Relaxed point defects in Ga7BN8 (Cm)

Each is one defect in a periodic cell, named by the atoms that it adds and removes. Nearby atoms may have rearranged, and its site needn't be the most stable one. Unless it was free, the lattice is the bulk crystal's, which may come from another functional.

B in place of one N atom (B5Ga28N31, charge -2), loosely relaxed in r2SCAN:
64
Lattice="-5.0463 6.2155 5.3811 5.0463 6.2155 -5.3811 -5.0806 6.2155 -5.3917" pbc="T T T"
Ga 0.045 10.9 -7.992
N -1.923 10.641 -7.919
B -1.913 14.15 -7.939
B -2.485 9.319 -7.16
N 0.702 9.325 -7.154
Ga -2.453 12.424 -7.153
N -1.962 9.327 -5.569
N -1.771 6.209 -5.37
Ga -4.915 9.3 -5.379
Ga -0.021 9.335 -5.398
Ga -4.923 15.55 -5.364
N -1.78 12.386 -5.322
N -4.316 7.739 -4.479
N 0.612 7.806 -4.482
Ga -2.464 13.949 -4.484
N -4.403 13.954 -4.45
Ga -2.415 7.741 -4.441
Ga 2.607 7.779 -4.441
N 0.67 10.85 -4.444
N -4.415 10.888 -4.438
Ga -2.486 10.887 -4.443
N -4.426 17.143 -4.436
Ga 0.077 4.655 -2.618
N -1.889 4.842 -2.552
Ga -4.99 7.754 -2.642
Ga 0.171 7.76 -2.613
Ga -4.995 10.846 -2.616
Ga 0.069 10.893 -2.625
N -1.891 11.037 -2.559
N -1.901 13.808 -2.569
Ga -4.982 13.98 -2.629
N -6.957 14.149 -2.551
N -1.846 7.595 -2.535
N -6.964 10.776 -2.541
Ga -2.456 3.109 -1.778
N 0.949 3.096 -1.781
N -4.049 6.198 -1.767
B -7.562 9.353 -1.755
N -4.116 12.423 -1.792
B -2.471 12.411 -1.771
B -2.457 6.2 -1.742
N 0.69 6.171 -1.715
N -4.282 9.335 -1.743
Ga -2.412 9.313 -1.737
N 0.903 9.373 -1.744
Ga -7.523 12.454 -1.745
N -1.958 12.409 -0.239
N -1.951 6.212 -0.146
N -7.026 9.374 -0.103
Ga -0.012 0.029 0.003
N -1.755 3.12 -0.046
Ga -4.904 6.216 -0.02
Ga -0.013 6.203 0.014
Ga -5.077 9.326 -0.028
N -1.761 9.319 0.047
Ga -4.893 12.427 -0.004
Ga -2.442 4.599 0.946
N -4.396 7.799 0.932
Ga -2.463 7.794 0.941
N -4.382 10.85 0.94
Ga -2.452 10.861 0.946
Ga -7.533 10.934 0.956
Ga -4.979 7.769 2.752
N -4.332 6.227 3.625

B in place of one N atom (B5Ga28N31, charge -1, atomic moments summing to 0.7 μB), loosely relaxed in r2SCAN:
64
Lattice="-5.0463 6.2155 5.3811 5.0463 6.2155 -5.3811 -5.0806 6.2155 -5.3917" pbc="T T T"
Ga 0.07 10.877 -7.999
N -1.906 10.634 -7.942
B -1.901 14.203 -7.944
B -2.488 9.311 -7.158
Ga -2.426 12.355 -7.179
N 0.71 9.316 -7.146
N -1.971 9.329 -5.569
N -1.79 6.216 -5.362
Ga -4.918 9.301 -5.368
Ga -0.029 9.335 -5.399
Ga -5.072 12.428 -5.39
N -1.773 12.415 -5.369
Ga -4.92 15.553 -5.366
Ga 2.54 7.738 -4.464
N 0.59 7.8 -4.483
Ga -2.483 10.9 -4.46
N -4.4 13.959 -4.452
Ga -2.467 13.962 -4.481
N -4.36 7.736 -4.442
Ga -2.439 7.744 -4.436
N 0.666 10.846 -4.439
N -4.411 10.896 -4.448
N -4.42 17.142 -4.436
Ga 0.089 4.664 -2.619
Ga -4.941 7.714 -2.582
Ga 0.136 7.781 -2.621
Ga -4.99 10.855 -2.623
Ga 0.066 10.903 -2.622
N -1.897 11.047 -2.575
N -1.901 13.81 -2.572
Ga -4.982 13.978 -2.63
N -6.958 14.153 -2.553
N -1.873 4.833 -2.533
N -1.856 7.593 -2.534
N -6.963 10.781 -2.543
Ga -2.447 3.099 -1.754
N 0.947 3.103 -1.771
N -4.039 6.176 -1.751
N -4.12 12.422 -1.791
B -2.477 12.413 -1.777
B -2.445 6.191 -1.733
N 0.74 6.206 -1.742
N -4.297 9.332 -1.745
Ga -2.42 9.319 -1.747
B -7.564 9.397 -1.745
N 0.907 9.379 -1.747
Ga -7.528 12.459 -1.742
N -1.931 6.205 -0.151
N -1.964 12.403 -0.238
N -7.029 9.38 -0.116
Ga -0.017 0.023 0.006
N -1.766 3.087 0.004
Ga -4.889 6.213 0
Ga -5.078 9.33 -0.02
N -1.759 9.312 0.03
Ga -4.916 12.42 -0.01
Ga -2.444 4.606 0.947
N -4.389 7.802 0.932
Ga -2.454 7.791 0.936
Ga -2.454 10.843 0.92
N -4.383 10.853 0.94
Ga -7.53 10.933 0.964
Ga -4.976 7.775 2.752
N -4.336 6.235 3.632
